Relaxed surfaces of MgSiO3 (Pbcn)

Miller indices refer to the conventional cell with roughly a = 9.2 Å, b = 8.7 Å, c = 5.3 Å. A slab's termination, or an adsorbate's site, needn't be the most stable one. Unless it was free, the lattice is the bulk crystal's, which may come from another functional.

A (110) slab (16 Mg, 48 O and 16 Si atoms), relaxed in r2SCAN:
80
Lattice="5.3173 0 0 0 12.7256 0 0 0 26.7158" pbc="T T F"
O 3.256 5.554 7.132
O 4.72 11.917 7.132
O 3.105 2.751 7.698
O 4.871 9.114 7.698
Mg 3.954 0.879 7.754
Mg 4.022 7.242 7.754
Si 3.08 4.327 8.102
Si 4.896 10.689 8.102
O 2.298 0.309 8.601
O 0.361 6.671 8.601
Mg 1.569 2.105 8.926
O 1.551 4.263 8.887
Mg 1.089 8.468 8.926
O 1.108 10.626 8.887
O 5.064 1.291 9.312
O 4.203 4.544 9.349
O 2.912 7.654 9.312
O 3.773 10.907 9.349
Si 0.375 5.307 9.43
Si 2.284 11.67 9.43
Si 4.993 1.498 10.897
Si 2.983 7.861 10.897
O 1.139 2.291 11.045
O 0.452 5.514 11.012
O 1.52 8.654 11.045
O 2.207 11.877 11.012
O 3.761 2.523 11.285
O 4.215 8.886 11.285
Mg 4.005 4.79 11.645
Mg 3.971 11.152 11.645
O 4.905 0.246 11.921
O 3.071 6.609 11.921
Si 2.335 2.537 12.151
Si 0.324 8.9 12.151
O 2.362 4.042 12.663
Mg 1.347 5.782 12.746
O 0.297 10.405 12.663
Mg 1.312 12.145 12.746
O 2.256 1.329 13.208
O 0.403 7.692 13.208
O 4.914 5.033 13.508
O 3.062 11.396 13.508
Mg 4.006 0.58 13.97
Mg 3.97 6.943 13.97
O 5.02 2.321 14.052
O 2.956 8.684 14.052
Si 4.993 3.825 14.565
Si 2.983 10.188 14.565
O 2.247 6.116 14.795
O 0.412 12.479 14.795
Mg 1.346 1.573 15.071
Mg 1.312 7.936 15.071
O 1.103 3.839 15.431
O 1.556 10.202 15.431
O 3.11 0.849 15.703
O 3.798 4.072 15.671
O 4.866 7.212 15.703
O 4.178 10.435 15.671
Si 2.334 4.865 15.819
Si 0.324 11.228 15.819
Si 3.033 1.056 17.285
Si 4.943 7.418 17.285
O 1.544 1.819 17.367
O 2.405 5.071 17.404
O 1.115 8.181 17.367
O 0.253 11.434 17.404
O 4.21 2.1 17.829
Mg 4.228 4.257 17.79
O 3.766 8.462 17.829
Mg 3.748 10.62 17.79
O 4.957 6.054 18.115
O 3.019 12.417 18.115
Si 0.422 2.036 18.614
Si 2.237 8.399 18.614
O 0.446 3.612 19.018
Mg 1.295 5.484 18.962
O 2.212 9.974 19.018
Mg 1.363 11.847 18.962
O 0.597 0.808 19.584
O 2.061 7.171 19.584

A (010) slab (16 Mg, 48 O and 16 Si atoms), relaxed in r2SCAN:
80
Lattice="5.3173 0 0 0 9.263 0 0 0 31.7686" pbc="T T F"
O 5.117 3.496 7.121
O 2.859 5.767 7.121
Mg 1.329 4.631 7.447
O 5.059 1.065 8.536
Si 5.074 2.671 8.467
Si 2.902 6.592 8.467
O 2.917 8.197 8.536
Mg 1.329 0 8.791
O 1.254 3.219 9.074
O 1.404 6.044 9.074
O 3.888 3.186 9.537
O 4.088 6.077 9.537
Mg 3.988 0 10.104
Si 2.407 2.718 10.121
Si 0.252 6.545 10.121
O 2.28 1.105 10.186
O 0.378 8.158 10.186
Mg 3.988 4.631 11.415
O 4.947 1.115 11.533
O 2.332 3.508 11.499
O 0.326 5.755 11.499
O 3.029 8.148 11.533
Mg 1.329 0 11.706
Mg 1.329 4.631 12.842
Si 4.967 1.919 12.903
O 4.911 3.532 12.883
O 3.065 5.731 12.883
Si 3.009 7.344 12.903
O 1.129 1.394 13.48
O 1.53 7.869 13.48
O 3.785 1.396 13.929
O 4.191 7.867 13.929
Si 2.313 1.926 14.5
O 2.244 3.538 14.516
Mg 3.988 4.631 14.539
O 0.415 5.725 14.516
Si 0.346 7.337 14.5
Mg 3.988 0 15.779
O 2.287 1.14 15.883
O 4.945 3.492 15.885
O 3.03 5.771 15.885
O 0.372 8.123 15.883
Mg 1.329 4.631 15.989
Mg 1.329 0 17.229
O 4.902 1.093 17.253
Si 4.971 2.705 17.268
Si 3.005 6.557 17.268
O 3.074 8.17 17.253
O 1.126 3.235 17.84
O 1.533 6.028 17.84
O 3.787 3.238 18.288
O 4.189 6.025 18.288
Mg 3.988 0 18.926
O 2.252 1.099 18.886
Si 2.308 2.712 18.866
Si 0.35 6.55 18.866
O 0.406 8.164 18.886
Mg 3.988 4.631 20.062
O 2.288 3.516 20.236
O 0.37 5.747 20.236
O 4.991 1.124 20.27
O 2.985 8.139 20.27
Mg 1.329 0 20.354
Si 5.065 1.913 21.647
O 4.939 3.527 21.583
O 3.037 5.736 21.583
Si 2.91 7.35 21.647
Mg 1.329 4.631 21.665
O 1.229 1.445 22.232
O 1.43 7.818 22.232
O 3.913 1.413 22.694
O 4.063 7.85 22.694
Mg 3.988 4.631 22.977
O 2.4 3.566 23.233
O 0.259 5.697 23.233
Si 2.415 1.96 23.302
Si 0.243 7.303 23.302
Mg 3.988 0 24.322
O 2.458 1.136 24.648
O 0.2 8.127 24.648

A (001) slab (16 Mg, 48 O and 16 Si atoms), relaxed in r2SCAN with the first 28 atoms held:
80
Lattice="8.7257 0 0 0 9.263 0 0 0 24.2493" pbc="T T F"
O 0.215 6.025 10.582
O 4.578 7.87 10.582
Mg 0.839 0 10.795
Mg 6.432 0 10.795
Mg 2.069 4.631 10.795
Mg 5.202 4.631 10.795
O 4.578 1.393 11.008
O 0.215 3.238 11.008
O 3.544 5.725 11.708
O 7.906 8.169 11.708
O 6.546 5.771 11.755
Si 7.93 6.556 11.772
Si 3.567 7.338 11.772
O 2.183 8.123 11.755
O 0.819 1.094 12.541
O 6.543 1.14 12.495
Si 5.159 1.925 12.477
Si 0.796 2.707 12.477
O 2.18 3.492 12.495
O 5.182 3.538 12.541
O 8.51 6.025 13.241
O 4.147 7.87 13.241
Mg 2.294 0 13.454
Mg 7.886 0 13.454
Mg 3.523 4.631 13.454
Mg 6.657 4.631 13.454
O 4.147 1.393 13.667
O 8.51 3.238 13.667
O 1.125 0.783 7.201
O 5.488 3.849 7.201
O 7.062 1.515 7.269
O 2.699 3.116 7.269
Si 1.611 2.164 7.841
Si 5.974 2.467 7.841
O 8.341 6.041 7.94
O 3.978 7.854 7.94
Mg 6.748 5.091 8.024
Mg 2.385 8.803 8.024
Mg 3.624 4.642 8.066
Mg 7.987 9.253 8.066
O 4.768 1.599 8.5
O 0.405 3.033 8.5
O 2.109 5.633 9.005
O 5.229 5.818 9.041
Si 0.703 6.432 9.021
Si 5.066 7.462 9.021
O 0.866 8.076 9.041
O 6.471 8.262 9.005
O 2.34 1.348 9.37
O 6.703 3.283 9.37
Si 3.802 2.023 9.709
Si 8.165 2.609 9.709
O 8.049 1.021 9.93
O 3.686 3.611 9.93
O 5.039 5.652 14.32
O 0.677 8.242 14.32
Si 0.561 6.654 14.54
Si 4.924 7.24 14.54
O 2.023 5.98 14.879
O 6.386 7.914 14.879
O 2.254 1.001 15.245
O 7.86 1.187 15.209
Si 3.66 1.801 15.229
Si 8.023 2.831 15.229
O 3.497 3.445 15.209
O 6.617 3.63 15.245
O 8.321 6.23 15.749
O 3.958 7.664 15.749
Mg 0.739 0.01 16.183
Mg 6.341 0.46 16.226
Mg 1.978 4.172 16.226
Mg 5.101 4.621 16.183
O 4.748 1.409 16.31
O 0.385 3.222 16.31
Si 2.752 6.796 16.408
Si 7.115 7.099 16.408
O 3.237 5.414 17.048
O 6.027 6.147 16.981
O 1.664 7.747 16.981
O 7.6 8.48 17.048

A (111) slab (24 Mg, 72 O and 24 Si atoms), relaxed in r2SCAN:
120
Lattice="10.2182 0 0 2.767 10.316 0 0 0 28.1527" pbc="T T F"
O 11.041 7.362 7.275
Mg 11.499 5.566 7.903
O 7.565 2.63 8.026
Mg 8.985 1.19 8.259
O 10.022 4.251 8.296
O 0.624 1.705 8.425
Mg 8.141 4.572 8.476
O 8.27 6.491 8.464
O 2.268 4.037 8.617
Si 11.275 8.104 8.637
O 11.966 9.558 8.775
Si 0.923 3.239 8.934
O 1.968 6.918 9.422
Mg 1.638 0.382 9.478
Si 7.03 2.353 9.541
O 5.557 1.705 9.713
O 9.967 8.199 9.728
O 5.889 6.468 9.848
Si 8.621 7.215 9.79
O 2.936 1.583 10.05
O 8.131 1.326 10.101
O 7.083 3.85 10.231
O 4.984 9.033 10.249
O 10.83 3.222 10.604
Si 5.974 7.834 10.592
O 7.607 8.3 10.58
Si 4.306 1.816 10.747
Mg 5.269 4.906 10.732
Mg 11.738 10.034 10.763
O 8.851 6.065 11.018
Si 2.345 6.77 10.998
O 0.511 0.584 11.215
O 3.542 5.773 11.255
O 4.388 3.247 11.528
O 2.341 8.279 11.606
Si 10.75 2.104 11.793
O 11.359 5.88 11.763
O 4.584 0.63 11.912
Mg 2.576 4.103 11.897
Mg 8.814 9.406 12.015
Mg 7.823 4.066 12.09
Mg 4.117 9.271 12.111
O 5.592 7.695 12.242
Si 9.868 6.256 12.271
O 10.665 10.277 12.504
O 9.306 2.317 12.592
O 6.168 5.13 12.628
O 1.717 2.507 12.777
O 9.781 7.746 12.86
O 6.857 2.481 12.954
Si 8.035 1.443 13.175
O 9.33 5.112 13.331
Si 5.971 6.553 13.365
Si 4.217 0.458 13.53
Mg 5.181 3.461 13.49
Mg 11.646 8.597 13.452
O 5.48 10.111 13.672
O 3.261 4.46 13.842
O 3.058 9.627 13.841
O 8.121 9.707 13.879
O 4.19 1.859 14.311
O 2.097 6.927 14.274
O 7.16 7.008 14.312
O 4.738 6.524 14.481
Si 3.234 5.861 14.623
Mg 2.271 2.857 14.662
Mg 8.79 8.037 14.701
O 8.34 1.207 14.822
Si 4.248 10.082 14.787
Si 9.634 4.876 14.978
O 10.812 3.838 15.199
O 10.656 8.888 15.293
O 5.734 3.811 15.376
O 1.284 1.189 15.525
O 8.364 4.002 15.561
O 9.772 6.358 15.649
Si 7.801 0.062 15.882
O 4.627 8.939 15.91
Mg 6.101 7.364 16.042
Mg 9.846 2.253 16.063
Mg 11.622 7.228 16.138
O 2.867 5.689 16.241
Mg 4.875 2.215 16.256
O 6.31 0.438 16.39
Si 6.92 4.215 16.36
O 7.877 8.356 16.547
O 3.063 3.072 16.624
O 3.909 0.546 16.898
O 6.941 5.735 16.938
O 8.818 0.254 17.134
Si 7.873 9.865 17.155
Mg 2.182 1.412 17.421
Si 3.146 4.503 17.406
Mg 8.698 6.601 17.39
O 6.839 3.097 17.549
O 2.611 8.334 17.572
Si 4.245 8.801 17.561
O 10.586 2.469 17.921
O 5.234 7.601 17.904
O 4.515 4.736 18.103
O 9.538 4.992 18.051
O 4.329 10.167 18.305
O 1.895 4.614 18.439
O 10.469 8.435 18.425
Si 11.815 9.42 18.363
Si 10.639 3.966 18.611
Mg 5.814 5.937 18.674
O 8.25 9.716 18.73
Si 6.529 3.08 19.219
O 8.47 7.077 19.378
O 5.183 2.282 19.535
Si 9.161 8.531 19.516
Mg 9.528 1.747 19.677
O 6.827 4.613 19.727
O 12.166 10.143 19.688
O 7.647 2.068 19.857
Mg 8.684 5.129 19.894
O 10.105 3.689 20.126
Mg 6.171 0.753 20.25
O 9.395 9.273 20.878
